Relaxed structures: MgAl4As4Se

In MgAl4As4Se, every Al atom was replaced by Ga or In. Each began in the structure of MgAl4As4Se, and the atoms and the lattice relaxed within its symmetry.

MgAl4As4Se (R3m), relaxed in PBEsol+D3(BJ) (SIESTA):
{"group": "R3m", "cell": {"a": 4.015, "c": 49.728}, "sites": [["Al", "3a", 0, 0, 0.2019], ["Al", "3a", 0, 0, 0.4046], ["Al", "3a", 0, 0, 0.6007], ["Al", "3a", 0, 0, 0.8031], ["As", "3a", 0, 0, 0.1524], ["As", "3a", 0, 0, 0.5511], ["As", "3a", 0, 0, 0.7536], ["As", "3a", 0, 0, 0.9499], ["Mg", "3a", 0, 0, 0.0011], ["Se", "3a", 0, 0, 0.3561]]}

MgGa4As4Se (R3m), relaxed in PBEsol (our DFT code):
{"group": "R3m", "cell": {"a": 4.022, "c": 50.014}, "sites": [["As", "3a", 0, 0, 0.1524], ["As", "3a", 0, 0, 0.5509], ["As", "3a", 0, 0, 0.7538], ["As", "3a", 0, 0, 0.9498], ["Ga", "3a", 0, 0, 0.2018], ["Ga", "3a", 0, 0, 0.4048], ["Ga", "3a", 0, 0, 0.6003], ["Ga", "3a", 0, 0, 0.8032], ["Mg", "3a", 0, 0, 0.0014], ["Se", "3a", 0, 0, 0.3559]]}

MgGa4As4Se (R3m), relaxed in r2SCAN (our DFT code):
{"group": "R3m", "cell": {"a": 4.028, "c": 50.066}, "sites": [["As", "3a", 0, 0, 0.05], ["As", "3a", 0, 0, 0.2463], ["As", "3a", 0, 0, 0.449], ["As", "3a", 0, 0, 0.8476], ["Ga", "3a", 0, 0, 0.1968], ["Ga", "3a", 0, 0, 0.3996], ["Ga", "3a", 0, 0, 0.5952], ["Ga", "3a", 0, 0, 0.7981], ["Mg", "3a", 0, 0, 0.9986], ["Se", "3a", 0, 0, 0.6442]]}

MgGa4As4Se (R3m), relaxed in PBEsol+D3(BJ) (SIESTA):
{"group": "R3m", "cell": {"a": 4.008, "c": 49.818}, "sites": [["As", "3a", 0, 0, 0.1525], ["As", "3a", 0, 0, 0.551], ["As", "3a", 0, 0, 0.7538], ["As", "3a", 0, 0, 0.9499], ["Ga", "3a", 0, 0, 0.2019], ["Ga", "3a", 0, 0, 0.4048], ["Ga", "3a", 0, 0, 0.6004], ["Ga", "3a", 0, 0, 0.8032], ["Mg", "3a", 0, 0, 0.0012], ["Se", "3a", 0, 0, 0.3558]]}

MgIn4As4Se (R3m), relaxed in PBEsol (our DFT code):
{"group": "R3m", "cell": {"a": 4.289, "c": 52.579}, "sites": [["As", "3a", 0, 0, 0.0469], ["As", "3a", 0, 0, 0.2481], ["As", "3a", 0, 0, 0.4475], ["As", "3a", 0, 0, 0.8478], ["In", "3a", 0, 0, 0.1975], ["In", "3a", 0, 0, 0.3969], ["In", "3a", 0, 0, 0.5977], ["In", "3a", 0, 0, 0.7972], ["Mg", "3a", 0, 0, 0.9979], ["Se", "3a", 0, 0, 0.648]]}

MgIn4As4Se (R3m), relaxed in r2SCAN (our DFT code):
{"group": "R3m", "cell": {"a": 4.302, "c": 52.77}, "sites": [["As", "3a", 0, 0, 0.0468], ["As", "3a", 0, 0, 0.2482], ["As", "3a", 0, 0, 0.4474], ["As", "3a", 0, 0, 0.8478], ["In", "3a", 0, 0, 0.1975], ["In", "3a", 0, 0, 0.3969], ["In", "3a", 0, 0, 0.5977], ["In", "3a", 0, 0, 0.7971], ["Mg", "3a", 0, 0, 0.998], ["Se", "3a", 0, 0, 0.648]]}

MgIn4As4Se (R3m), relaxed in PBEsol+D3(BJ) (SIESTA):
{"group": "R3m", "cell": {"a": 4.267, "c": 52.269}, "sites": [["As", "3a", 0, 0, 0.0469], ["As", "3a", 0, 0, 0.2481], ["As", "3a", 0, 0, 0.4474], ["As", "3a", 0, 0, 0.8477], ["In", "3a", 0, 0, 0.1975], ["In", "3a", 0, 0, 0.3969], ["In", "3a", 0, 0, 0.5978], ["In", "3a", 0, 0, 0.7971], ["Mg", "3a", 0, 0, 0.998], ["Se", "3a", 0, 0, 0.6482]]}

MgGa4As4Se (R3m), held on the lattice of MgAl4As4Se, relaxed in HSE06 (our DFT code):
{"group": "R3m", "cell": {"a": 4.039, "c": 50.024}, "sites": [["As", "3a", 0, 0, 0.05], ["As", "3a", 0, 0, 0.2464], ["As", "3a", 0, 0, 0.449], ["As", "3a", 0, 0, 0.8477], ["Ga", "3a", 0, 0, 0.1968], ["Ga", "3a", 0, 0, 0.3995], ["Ga", "3a", 0, 0, 0.5953], ["Ga", "3a", 0, 0, 0.7981], ["Mg", "3a", 0, 0, 0.9985], ["Se", "3a", 0, 0, 0.6442]]}

MgGa4As4Se (R3m), held on the lattice of MgAl4As4Se, relaxed in PBEsol (our DFT code):
{"group": "R3m", "cell": {"a": 4.032, "c": 49.958}, "sites": [["As", "3a", 0, 0, 0.1524], ["As", "3a", 0, 0, 0.5509], ["As", "3a", 0, 0, 0.7537], ["As", "3a", 0, 0, 0.9498], ["Ga", "3a", 0, 0, 0.2019], ["Ga", "3a", 0, 0, 0.4049], ["Ga", "3a", 0, 0, 0.6004], ["Ga", "3a", 0, 0, 0.8032], ["Mg", "3a", 0, 0, 0.0014], ["Se", "3a", 0, 0, 0.3559]]}

MgGa4As4Se (R3m), held on the lattice of MgAl4As4Se, relaxed in r2SCAN (our DFT code):
{"group": "R3m", "cell": {"a": 4.035, "c": 49.985}, "sites": [["As", "3a", 0, 0, 0.0501], ["As", "3a", 0, 0, 0.2463], ["As", "3a", 0, 0, 0.4491], ["As", "3a", 0, 0, 0.8477], ["Ga", "3a", 0, 0, 0.1968], ["Ga", "3a", 0, 0, 0.3996], ["Ga", "3a", 0, 0, 0.5952], ["Ga", "3a", 0, 0, 0.7981], ["Mg", "3a", 0, 0, 0.9985], ["Se", "3a", 0, 0, 0.6442]]}

MgGa4As4Se (R3m), held on the lattice of MgAl4As4Se, relaxed in PBEsol+D3(BJ) (SIESTA):
{"group": "R3m", "cell": {"a": 4.015, "c": 49.729}, "sites": [["As", "3a", 0, 0, 0.0501], ["As", "3a", 0, 0, 0.2463], ["As", "3a", 0, 0, 0.449], ["As", "3a", 0, 0, 0.8476], ["Ga", "3a", 0, 0, 0.1968], ["Ga", "3a", 0, 0, 0.3995], ["Ga", "3a", 0, 0, 0.5952], ["Ga", "3a", 0, 0, 0.7981], ["Mg", "3a", 0, 0, 0.9988], ["Se", "3a", 0, 0, 0.6443]]}
